Relaxed structures from a DFT study of the asymmetric 90° grain boundary (-7 -4 5)/(1 -2 1) in θ-CuAl2

They can include metastable forms and reference structures, such as a clean host or a free molecule. Learned potentials proposed many of the starting structures, and made any amorphous part.

A form of the boundary (220 Al and 110 Cu atoms), relaxed in r2SCAN:
330
Lattice="9.7691 0 0.0114 -2.8022 15.0747 -0.0024 -1.197 1.1312 32.3829" pbc="T T T"
Al 7.737 8.807 0.115
Cu 3.539 12.271 0.098
Al 2.318 6.897 0.286
Al -2.02 11.917 0.258
Al 2.31 10.036 0.391
Cu 6.52 6.568 0.472
Al 1.096 12.588 0.709
Cu 9.486 0.895 0.76
Al 5.41 10.69 0.811
Al 3.942 0.55 0.923
Cu -0.165 10.336 0.957
Al 5.441 13.755 0.982
Al 7.043 1.228 1.39
Cu 2.856 4.61 1.375
Al -1.219 14.418 1.438
Al 7.064 4.279 1.538
Cu 3.004 14.086 1.606
Al 1.624 2.367 1.66
Al 0.382 4.92 1.934
Cu 5.931 8.405 1.886
Al 0.367 8.043 2.008
Al 4.716 3.034 2.101
Al 4.736 6.139 2.227
Cu 8.946 2.701 2.265
Al 3.463 8.68 2.408
Cu -0.711 12.158 2.435
Al 7.824 6.796 2.628
Al 3.499 11.836 2.606
Al 7.802 9.939 2.723
Cu 2.252 6.428 2.789
Al 1.144 10.569 3.094
Al 6.616 12.491 3.067
Cu 5.237 0.782 3.153
Al 9.482 0.473 3.32
Cu 5.344 10.255 3.298
Al 1.226 13.596 3.377
Cu 8.368 4.525 3.719
Al 2.785 1.136 3.765
Al 4.324 14.326 3.825
Al 2.784 4.158 3.905
Cu -1.244 13.983 3.94
Al 7.165 2.265 4.045
Cu 1.64 8.279 4.151
Al 5.896 4.807 4.27
Al 5.881 7.959 4.35
Al 0.456 2.929 4.519
Cu 4.677 2.603 4.638
Al 0.463 6.013 4.588
Al -0.824 8.579 4.732
Cu 4.789 12.103 4.784
Al 3.403 9.967 4.851
Al -0.78 11.691 4.946
Al 3.53 6.664 4.954
Cu 7.751 6.379 5.142
Al 6.685 10.464 5.459
Al 5.363 0.449 5.649
Cu 1.04 0.699 5.591
Cu 1.017 10.151 5.553
Al 2.378 12.414 5.572
Al 6.722 13.544 5.69
Al 0.047 14.092 6.031
Cu 4.104 4.445 6.085
Al 8.329 1.05 6.195
Al 8.311 4.058 6.183
Al 2.94 2.254 6.492
Cu 4.331 13.909 6.489
Al 1.642 7.851 6.593
Cu 7.11 8.214 6.594
Al 1.647 4.714 6.672
Al 4.581 8.612 6.726
Al 5.992 2.904 6.85
Al 5.925 5.967 6.791
Cu 0.424 2.528 7.199
Al -0.76 9.733 7.242
Al 4.925 11.61 7.183
Al -0.75 6.501 7.283
Cu 0.596 11.848 7.302
Cu 2.697 10.125 7.386
Cu 3.498 6.381 7.497
Cu 1.943 14.122 7.494
Al -1.87 12.269 7.739
Al 1.556 0.393 8.045
Cu 6.628 0.745 8.132
Cu 6.634 10.102 8.058
Al 4.178 4.08 8.629
Cu 5.543 7.799 8.687
Cu 0.457 8.096 8.704
Al 2.766 12.116 8.708
Al -0.687 4.057 8.79
Al 4.177 1.162 8.868
Al 5.076 13.772 8.962
Al 8.961 1.189 9.093
Al 1.678 5.796 9.174
Al 2.849 8.232 9.23
Al 0.248 13.487 9.22
Al 6.662 5.698 9.321
Al 1.817 2.785 9.405
Al 7.833 8.361 9.388
Al 4.584 10.115 9.423
Al 0.741 10.378 9.469
Al 6.521 2.842 9.587
Cu -2.217 13.911 9.666
Cu -0.682 6.265 9.845
Cu 2.657 14.219 9.822
Cu 4.186 6.246 9.897
Al 6.53 11.777 10.168
Cu 2.964 4.481 10.904
Cu 1.577 12.199 10.943
Al 1.84 0.492 11.05
Cu 7.898 4.51 11.011
Al 6.842 0.516 11.201
Al 0.543 8.005 11.201
Al 5.447 7.955 11.225
Al 4.226 2.303 11.367
Al 4.032 12.623 11.389
Al -0.675 2.343 11.468
Al 2.818 9.964 11.506
Al -0.933 12.551 11.544
Al 0.548 4.946 11.618
Al -2.008 9.878 11.574
Al 5.376 4.928 11.661
Al 6.38 14.43 11.836
Al 2.883 6.887 11.921
Cu 5.289 10.447 11.911
Al 1.377 14.507 11.922
Cu 1.771 2.788 12.04
Al 7.801 6.877 11.952
Cu 0.395 10.4 12.038
Cu 6.641 2.82 12.119
Cu 0.607 1.117 13.275
Cu 5.483 1.11 13.3
Cu -0.725 8.646 13.307
Cu 4.122 8.683 13.256
Al 6.488 12.103 13.397
Al 3.01 4.538 13.48
Al 7.928 4.525 13.546
Al 1.639 12.111 13.474
Al 0.511 6.485 13.837
Al 5.388 6.523 13.83
Al -0.93 14.038 13.763
Al 3.961 14.003 13.757
Al 3.043 1.541 13.883
Al 7.93 1.525 13.926
Al 1.685 9.086 13.912
Al 6.542 9.089 13.888
Al 0.52 3.45 14.24
Al 5.382 3.462 14.246
Al -0.907 11.005 14.197
Al 4.014 11.019 14.162
Cu 2.944 6.914 14.442
Cu 1.514 14.461 14.448
Cu 6.4 14.455 14.411
Cu 7.836 6.918 14.468
Cu 1.766 5.18 15.621
Cu 6.641 5.194 15.626
Cu 0.337 12.733 15.576
Cu 5.23 12.728 15.567
Al 0.677 1.124 15.825
Al 5.578 1.105 15.838
Al -0.697 8.651 15.841
Al 4.157 8.677 15.808
Al 1.615 10.587 16.133
Al 6.491 10.587 16.107
Al 3.018 3.035 16.151
Al 7.913 3.045 16.176
Al -2.105 13.163 16.208
Al 2.79 13.173 16.233
Al -0.683 5.621 16.277
Al 4.193 5.621 16.251
Al 6.505 7.557 16.543
Al 0.229 15.103 16.546
Al 1.651 7.531 16.576
Al 5.131 15.084 16.559
Cu 0.578 3.48 16.817
Cu 5.471 3.475 16.808
Cu -0.833 11.014 16.758
Cu 4.041 11.028 16.763
Cu 4.294 1.747 17.937
Cu -2.029 9.29 17.917
Cu 2.864 9.293 17.942
Cu -0.592 1.753 17.974
Al 0.426 12.745 18.138
Al 5.287 12.757 18.144
Al 1.794 5.189 18.222
Al 6.715 5.203 18.187
Al -0.734 7.119 18.496
Al 4.123 7.122 18.473
Al 5.297 9.723 18.548
Al -2.122 14.683 18.459
Al 2.765 14.667 18.501
Al 1.847 2.205 18.627
Al 6.738 2.169 18.621
Al 0.42 9.685 18.554
Al -2.12 11.683 18.838
Al 4.168 4.097 18.91
Al 2.798 11.67 18.904
Al -0.68 4.105 18.987
Cu 1.686 7.525 19.128
Cu 6.533 7.562 19.077
Cu 0.325 15.098 19.084
Cu 5.201 15.091 19.109
Cu 5.413 5.808 20.346
Cu -0.834 13.388 20.265
Cu 4.037 13.42 20.344
Al -1.993 9.331 20.432
Al 4.431 1.701 20.462
Al -0.572 1.777 20.549
Cu 0.519 5.761 20.473
Al 2.925 9.321 20.463
Al 0.432 11.28 20.723
Al 6.741 3.656 20.84
Al 7.815 6.33 20.81
Al 5.26 11.262 20.766
Al 2.99 6.244 20.878
Al 6.483 13.865 20.916
Al 1.776 3.585 20.995
Al 1.582 13.905 21.018
Al 5.264 8.203 21.183
Al 0.361 8.253 21.16
Al -1.034 15.692 21.183
Al 3.967 15.715 21.335
Cu 4.231 4.009 21.442
Cu -2.09 11.698 21.373
Cu 2.844 11.727 21.48
Al -0.722 4.431 22.216
Cu 6.489 9.943 22.539
Cu 1.622 9.962 22.487
Cu 3.151 1.989 22.562
Cu 8.025 2.297 22.718
Al -0.713 13.366 22.797
Al 5.067 5.83 22.915
Al 1.224 6.093 22.962
Al -2.025 7.847 22.997
Al 3.991 13.423 22.979
Al -0.854 10.51 23.063
Al 5.56 2.72 23.164
Al 2.958 7.975 23.155
Al 4.13 10.412 23.211
Al -3.153 15.019 23.291
Al 0.732 2.435 23.422
Al 1.631 15.046 23.516
Al 6.495 12.151 23.594
Al 3.042 4.092 23.676
Cu 5.351 8.112 23.68
Cu 0.265 8.408 23.697
Al 1.63 12.128 23.755
Cu -0.826 6.106 24.326
Cu -0.82 15.463 24.252
Al 4.252 15.814 24.339
Al 7.678 3.939 24.645
Cu 3.865 2.086 24.891
Cu 2.31 9.827 24.887
Cu 3.111 6.083 24.999
Cu 5.212 4.36 25.083
Al 6.568 6.474 25.142
Al 6.558 9.707 25.101
Al 0.883 4.598 25.202
Cu 5.384 13.68 25.186
Al -0.184 13.304 25.534
Al -0.117 10.241 25.593
Al 1.227 7.596 25.658
Al 4.161 11.494 25.712
Cu -1.302 7.993 25.79
Al 4.165 8.357 25.791
Cu 1.477 2.299 25.895
Al 2.868 13.954 25.892
Al -2.503 12.15 26.201
Al -2.521 15.158 26.189
Cu 1.703 11.763 26.299
Al 5.761 2.116 26.354
Al -0.914 2.663 26.695
Al 0.445 15.759 26.735
Al 3.43 3.794 26.812
Cu 4.791 6.057 26.831
Cu 4.768 15.509 26.793
Al -0.877 5.744 26.926
Cu -1.943 9.829 27.242
Al 6.588 4.517 27.438
Al 2.278 9.543 27.43
Al 2.405 6.241 27.533
Cu 1.019 4.105 27.6
Al 6.632 7.629 27.652
Cu 1.131 13.605 27.746
Al 5.345 10.195 27.796
Al 5.352 13.278 27.865
Al -0.073 8.249 28.035
Al -0.088 11.401 28.115
Cu 4.168 7.929 28.233
Al -1.357 13.943 28.34
Cu 7.052 2.225 28.444
Al 3.023 12.05 28.48
Al 1.484 1.882 28.56
Al 3.022 15.072 28.619
Cu -2.56 11.683 28.666
Al 4.582 2.612 29.007
Cu 0.464 5.953 29.086
Al -3.674 15.735 29.064
Cu 0.57 15.426 29.232
Al -0.808 3.717 29.317
Al 4.664 5.639 29.29
Cu 3.556 9.78 29.595
Al -1.994 6.269 29.662
Al 2.309 4.372 29.778
Al -2.016 9.412 29.756
Cu 6.519 4.05 29.949
Al 2.344 7.527 29.976
Cu -3.138 13.507 30.119
Al 1.072 10.069 30.157
Al 1.091 13.174 30.283
Al 5.441 8.165 30.377
Cu -0.123 7.803 30.498
Al 5.425 11.288 30.451
Al 4.184 13.841 30.724
Cu 2.804 2.122 30.778
Al -1.257 11.929 30.846
Al 7.027 1.79 30.946
Cu 2.952 11.598 31.009
Al -1.235 14.98 30.995
Al 0.367 2.452 31.402
Cu 5.973 5.872 31.427
Al 1.866 15.658 31.461
Al 0.398 5.518 31.574
Cu -3.678 15.312 31.624
Al 4.712 3.62 31.675
Cu -0.713 9.64 31.913
Al 3.498 6.171 31.994
Al 7.828 4.291 32.127
Al 3.49 9.311 32.098
Cu 2.268 3.937 32.287
Al -1.929 7.401 32.269

A form of the boundary (220 Al and 110 Cu atoms), relaxed in r2SCAN:
330
Lattice="9.7691 0 0.0072 -2.8022 15.0747 -0.0009 -1.2007 1.2948 32.3922" pbc="T T T"
Al 7.74 8.809 0.12
Cu 3.537 12.277 0.103
Al 2.319 6.892 0.28
Al -2.023 11.921 0.258
Al 2.308 10.043 0.396
Cu 6.52 6.566 0.465
Al 1.093 12.594 0.716
Cu 9.486 0.89 0.764
Al 5.407 10.698 0.82
Al 3.943 0.547 0.922
Cu -0.167 10.344 0.96
Al 5.442 13.753 0.993
Al 7.042 1.227 1.393
Cu 2.859 4.603 1.368
Al -1.219 14.423 1.446
Al 7.069 4.277 1.536
Cu 3.006 14.089 1.615
Al 1.628 2.362 1.659
Al 0.383 4.915 1.92
Cu 5.933 8.409 1.884
Al 0.368 8.043 2.007
Al 4.718 3.028 2.1
Al 4.741 6.137 2.217
Cu 8.949 2.697 2.265
Al 3.471 8.685 2.409
Cu -0.72 12.168 2.441
Al 7.824 6.791 2.62
Al 3.504 11.843 2.621
Al 7.795 9.952 2.715
Cu 2.259 6.424 2.777
Al 1.145 10.579 3.088
Al 6.607 12.496 3.1
Cu 5.236 0.781 3.163
Al 9.472 0.472 3.331
Cu 5.345 10.266 3.304
Al 1.216 13.608 3.379
Cu 8.369 4.521 3.718
Al 2.782 1.144 3.778
Al 2.789 4.161 3.9
Al 4.314 14.32 3.852
Al 7.165 2.265 4.047
Cu -1.248 13.992 3.96
Cu 1.649 8.273 4.144
Al 5.9 4.809 4.259
Al 5.907 7.968 4.342
Al 0.456 2.934 4.522
Cu 4.678 2.608 4.64
Al 0.459 5.998 4.553
Al -0.83 8.573 4.694
Cu 4.777 12.088 4.847
Al 3.577 6.681 4.934
Al 3.41 9.952 4.861
Al -0.785 11.707 4.952
Cu 7.763 6.377 5.139
Cu 1.01 10.145 5.531
Al 6.672 10.481 5.477
Al 2.361 12.432 5.539
Cu 1.032 0.712 5.604
Al 5.347 0.455 5.676
Al 6.716 13.559 5.718
Cu 4.109 4.455 6.081
Al 0.044 14.118 6.068
Al 8.322 1.065 6.207
Al 8.315 4.08 6.197
Al 2.934 2.261 6.498
Al 1.584 7.654 6.536
Cu 4.327 13.915 6.506
Cu 7.126 8.224 6.578
Al 1.656 4.723 6.671
Al 4.608 8.656 6.74
Al 5.991 2.923 6.845
Al 5.928 5.984 6.772
Cu 0.415 2.561 7.206
Al -0.778 9.751 7.191
Al -0.783 6.545 7.325
Al 4.91 11.626 7.285
Cu 0.591 11.877 7.326
Cu 3.524 6.402 7.496
Al 2.357 10.021 7.524
Cu 1.976 14.073 7.513
Al -1.887 12.268 7.767
Al 1.5 0.415 8.063
Cu 6.604 0.784 8.129
Cu 6.601 10.081 8.06
Al 4.18 4.086 8.624
Cu 5.586 7.798 8.661
Cu 0.575 8.22 8.689
Al 4.152 1.179 8.844
Al -0.659 4.114 8.811
Al 2.764 12.106 8.893
Al 5.017 13.85 8.996
Al 8.936 1.239 9.109
Al 1.703 5.831 9.166
Al 0.215 13.549 9.229
Al 6.713 5.722 9.3
Cu 4.401 10.163 9.341
Al 1.812 2.823 9.412
Al 2.977 8.2 9.355
Al 7.884 8.41 9.37
Al 6.54 2.892 9.59
Al 0.326 10.553 9.587
Cu -2.284 13.911 9.687
Cu -0.638 6.35 9.849
Cu 4.264 6.233 9.898
Cu 2.616 14.281 9.853
Al 6.355 11.726 10.049
Cu 2.982 4.525 10.908
Al 1.792 0.543 11.041
Cu 7.921 4.585 11.027
Cu 1.518 12.293 11.006
Al 5.41 8.134 11.135
Al 6.822 0.578 11.221
Al 0.585 8.084 11.208
Al 4.232 2.348 11.355
Al 2.833 10.085 11.423
Al -0.672 2.411 11.472
Al -1.019 12.617 11.532
Al 4.007 12.712 11.452
Al 0.571 5.013 11.615
Al -2.016 9.962 11.557
Al 5.407 4.983 11.682
Al 2.931 6.926 11.922
Al 7.77 6.977 11.926
Cu 5.29 10.549 11.938
Al 6.354 14.494 11.855
Cu 1.775 2.847 12.046
Al 1.332 14.591 11.952
Cu 6.646 2.882 12.121
Cu 0.391 10.472 12.083
Cu 4.122 8.774 13.237
Cu 0.597 1.186 13.281
Cu 5.471 1.183 13.313
Cu -0.732 8.72 13.304
Al 6.476 12.179 13.431
Al 3.013 4.605 13.486
Al 7.928 4.609 13.546
Al 1.627 12.19 13.507
Al 0.512 6.572 13.825
Al 5.384 6.614 13.811
Al -0.949 14.104 13.776
Al 3.946 14.093 13.794
Al 3.034 1.613 13.891
Al 7.924 1.602 13.933
Al 1.696 9.175 13.897
Al 6.534 9.176 13.882
Al 0.518 3.529 14.236
Al 5.387 3.541 14.244
Al -0.92 11.075 14.215
Al 4.001 11.098 14.17
Cu 2.947 7.004 14.434
Cu 6.388 14.532 14.429
Cu 7.826 7.007 14.453
Cu 1.496 14.539 14.469
Cu 1.763 5.273 15.613
Cu 6.637 5.286 15.617
Cu 0.317 12.807 15.592
Cu 5.212 12.805 15.588
Al 0.668 1.206 15.826
Al 5.573 1.186 15.842
Al -0.709 8.728 15.846
Al 4.147 8.759 15.81
Al 3.019 3.131 16.145
Al 1.596 10.654 16.146
Al 6.477 10.66 16.123
Al 7.913 3.135 16.165
Al 4.194 5.718 16.247
Al -2.123 13.237 16.228
Al 2.771 13.241 16.248
Al -0.687 5.712 16.269
Al 6.499 7.644 16.547
Al 1.643 7.613 16.583
Al 0.218 15.186 16.55
Al 5.122 15.166 16.567
Cu 0.578 3.567 16.805
Cu 5.473 3.565 16.801
Cu -0.847 11.086 16.776
Cu 4.027 11.099 16.78
Cu 4.295 1.833 17.924
Cu -2.036 9.365 17.94
Cu -0.598 1.84 17.964
Cu 2.843 9.368 17.959
Al 0.403 12.831 18.149
Al 1.789 5.274 18.223
Al 6.71 5.297 18.178
Al 5.272 12.843 18.157
Al -0.744 7.196 18.511
Al 4.094 7.197 18.496
Al -2.134 14.77 18.46
Al 2.756 14.76 18.502
Al 1.844 2.279 18.599
Al 6.739 2.268 18.617
Al 0.406 9.758 18.582
Al 5.278 9.801 18.568
Al -2.138 11.763 18.847
Al 4.163 4.182 18.886
Al 2.777 11.767 18.907
Al -0.686 4.193 18.962
Cu 6.522 7.652 19.089
Cu 0.319 15.189 19.08
Cu 5.193 15.186 19.112
Cu 1.668 7.598 19.156
Cu 5.399 5.9 20.31
Cu -0.856 13.49 20.272
Cu 4.015 13.526 20.347
Al 4.459 1.781 20.441
Al -0.564 1.878 20.538
Cu 0.5 5.823 20.455
Al -1.98 9.395 20.467
Al 2.859 9.446 20.471
Al 0.383 11.389 20.711
Al 7.806 6.41 20.836
Al 5.219 11.359 20.778
Al 1.783 3.66 20.941
Al 6.809 3.755 20.861
Al 6.463 13.961 20.921
Al 2.957 6.287 20.97
Al 1.558 14.024 21.038
Al 5.205 8.288 21.185
Al -1.032 15.794 21.172
Al 0.38 8.238 21.258
Cu 4.272 4.079 21.387
Cu -2.131 11.787 21.366
Al 3.998 15.829 21.352
Cu 2.809 11.847 21.484
Al -0.565 4.646 22.344
Cu 3.174 2.091 22.54
Cu 6.428 10.022 22.544
Cu 1.527 10.139 22.495
Cu 8.074 2.461 22.706
Al 5.464 5.819 22.806
Al -0.75 13.48 22.803
Al -2.094 7.962 23.023
Al 2.813 8.172 23.038
Al 3.978 13.549 22.981
Cu 1.389 6.209 23.051
Al -0.923 10.651 23.093
Al 5.575 2.823 23.164
Al 4.087 10.541 23.227
Al -3.146 15.133 23.284
Al 0.773 2.522 23.397
Al 3.027 4.266 23.5
Al 1.638 15.193 23.549
Al 6.449 12.258 23.582
Cu 5.215 8.152 23.704
Cu 0.205 8.575 23.732
Al 1.61 12.286 23.768
Cu -0.811 6.291 24.333
Cu -0.814 15.588 24.264
Al 4.29 15.957 24.33
Al 7.677 4.104 24.626
Cu 3.815 2.299 24.88
Al 3.433 6.351 24.869
Cu 2.266 9.97 24.897
Cu 5.199 4.495 25.067
Al 0.881 4.746 25.108
Al 6.573 9.827 25.068
Al 6.568 6.621 25.202
Cu 5.375 13.811 25.187
Al -0.201 13.45 25.548
Al -0.138 10.388 25.62
Al 1.182 7.716 25.653
Al 4.134 11.649 25.722
Cu -1.336 8.148 25.815
Cu 1.463 2.457 25.887
Al 4.206 8.718 25.857
Al 2.856 14.111 25.895
Al -2.524 12.293 26.196
Al -2.532 15.307 26.185
Al 5.746 2.254 26.325
Cu 1.681 11.917 26.312
Al -0.926 2.814 26.675
Al 0.443 15.917 26.717
Cu 4.758 15.66 26.789
Al 3.429 3.941 26.854
Al -0.882 5.891 26.916
Cu 4.78 6.227 26.862
Cu -1.973 9.996 27.254
Al 6.575 4.665 27.441
Cu 1.013 4.284 27.546
Al 2.381 6.42 27.532
Al 2.213 9.691 27.459
Al 6.62 7.799 27.699
Al 5.331 10.375 27.84
Cu 1.112 13.764 27.753
Al 5.334 13.438 27.871
Al -0.117 8.404 28.051
Al -0.11 11.564 28.134
Cu 4.142 8.099 28.249
Al -1.375 14.107 28.346
Cu 7.038 2.38 28.433
Al 1.476 2.053 28.541
Al 3.001 12.211 28.493
Al 3.008 15.228 28.615
Cu -2.579 11.851 28.675
Al 4.574 2.764 29.014
Cu 0.446 6.106 29.089
Al -3.682 15.9 29.062
Cu 0.554 15.591 29.23
Al -0.817 3.876 29.293
Al 4.645 5.793 29.305
Cu 3.531 9.948 29.616
Al -2.005 6.42 29.678
Al 2.286 4.529 29.772
Al -2.034 9.581 29.773
Cu 6.51 4.204 29.952
Al 2.319 7.687 29.984
Cu -3.159 13.675 30.128
Al 1.049 10.236 30.176
Al 1.073 13.344 30.293
Al 5.423 8.329 30.386
Cu -0.143 7.963 30.509
Al 5.407 11.457 30.473
Al 4.162 14.011 30.734
Cu 2.784 2.283 30.778
Al 7.009 1.949 30.947
Al -1.279 12.095 30.857
Cu 2.931 11.769 31.025
Al -1.252 15.145 31
Al 0.348 2.619 31.4
Cu 5.957 6.028 31.433
Al 1.847 15.825 31.471
Al 0.383 5.674 31.573
Cu -3.696 15.482 31.629
Al 4.697 3.778 31.677
Cu -0.73 9.806 31.928
Al 3.482 6.329 31.997
Al 7.813 4.451 32.135
Al 3.471 9.48 32.113
Cu 2.253 4.096 32.29
Al -1.95 7.563 32.273
